Relaxed structures: PtS2 on PdS2

In the stack, the two sheets are strained by up to about 3% to share a cell.

The stack (Pd16Pt22S76), relaxed in r2SCAN+rVV10:
114
Lattice="12.2558 0 0 -2.9236 19.4068 0 0 0 20.9864" pbc="T T F"
S 8.154 5.622 6.949
S 10.476 10.472 6.949
S 3.716 15.541 6.939
S 5.81 0.765 7.007
S 8.994 0.987 7.001
S 4.019 3.404 7.044
S 11.338 5.834 7.024
S 3.192 8.026 7.014
S 6.363 8.262 6.992
S 1.395 10.687 6.972
S 5.527 12.884 6.986
S 8.696 13.125 7.009
S 0.541 15.316 7.004
S 7.868 17.74 7.035
S 0.868 3.175 7.066
S -1.237 17.97 7.055
Pd 9.63 7.28 7.646
Pd 4.668 9.696 7.646
Pd 8.316 10.922 7.645
Pd -0.298 12.124 7.647
Pd 3.352 13.346 7.625
Pd 2.034 16.973 7.649
Pd 12.252 -0.001 7.729
Pd 3.648 1.209 7.713
Pd 7.295 2.427 7.657
Pd 10.948 3.64 7.69
Pd 2.339 4.85 7.716
Pd 5.991 6.066 7.651
Pd 1.023 8.497 7.663
Pd 6.991 14.549 7.66
Pd -1.617 15.77 7.705
Pd 5.686 18.194 7.654
S 10.535 1.439 8.337
S 5.61 3.869 8.312
S 8.765 4.121 8.266
S 0.643 6.308 8.332
S 3.829 6.526 8.326
S 7.931 8.722 8.29
S -1.166 8.967 8.262
S 2.976 11.151 8.25
S 6.142 11.365 8.285
S -1.993 13.558 8.318
S 1.177 13.795 8.288
S 5.273 15.986 8.251
S 8.455 16.212 8.338
S 0.355 18.404 8.334
S 3.516 18.649 8.291
S 1.477 1.666 8.383
S 2.346 0.176 11.483
S 8.489 0.174 11.493
S 5.434 1.927 11.466
S 11.56 1.946 11.5
S 2.375 3.71 11.464
S 8.512 3.689 11.509
S -0.688 5.467 11.5
S 5.456 5.465 11.472
S 2.381 7.241 11.495
S 8.54 7.212 11.48
S -0.632 8.991 11.524
S 5.464 8.995 11.467
S 2.415 10.761 11.534
S 8.558 10.757 11.46
S -0.611 12.507 11.487
S 5.488 12.547 11.504
S 2.474 14.292 11.506
S 8.564 14.289 11.473
S -0.592 16.05 11.456
S 5.544 16.06 11.53
S 2.483 17.804 11.491
S 8.606 17.84 11.488
Pt 0.315 0.177 12.738
Pt 6.44 0.168 12.724
Pt 3.389 1.935 12.71
Pt 9.521 1.933 12.746
Pt 0.34 3.7 12.73
Pt 6.461 3.693 12.721
Pt 3.411 5.461 12.713
Pt 9.539 5.457 12.746
Pt 6.487 7.223 12.711
Pt 3.436 8.989 12.742
Pt 9.562 8.988 12.721
Pt 6.51 10.755 12.708
Pt 9.588 12.517 12.708
Pt 0.414 14.283 12.718
Pt 9.619 16.05 12.704
Pt 0.438 17.809 12.716
Pt 0.359 7.222 12.756
Pt 0.384 10.754 12.768
Pt 3.463 12.524 12.762
Pt 6.544 14.287 12.753
Pt 3.495 16.049 12.753
Pt 6.575 17.819 12.752
S 7.517 8.988 13.948
S -1.633 14.279 13.947
S 4.395 0.166 13.958
S 10.539 0.172 13.993
S 1.361 1.939 13.971
S 7.468 1.927 13.972
S 4.419 3.694 13.954
S 10.562 3.691 13.987
S 1.385 5.448 13.977
S 7.484 5.458 13.969
S 4.454 7.211 13.964
S 10.56 7.225 13.986
S 1.401 8.979 14.002
S 4.487 10.744 13.98
S 10.575 10.753 13.974
S 1.412 12.531 13.995
S 7.558 12.501 13.962
S 4.503 14.282 14.004
S 1.438 16.043 13.969
S 7.601 16.048 13.98
S -1.601 17.8 13.96
S 4.528 17.818 13.989
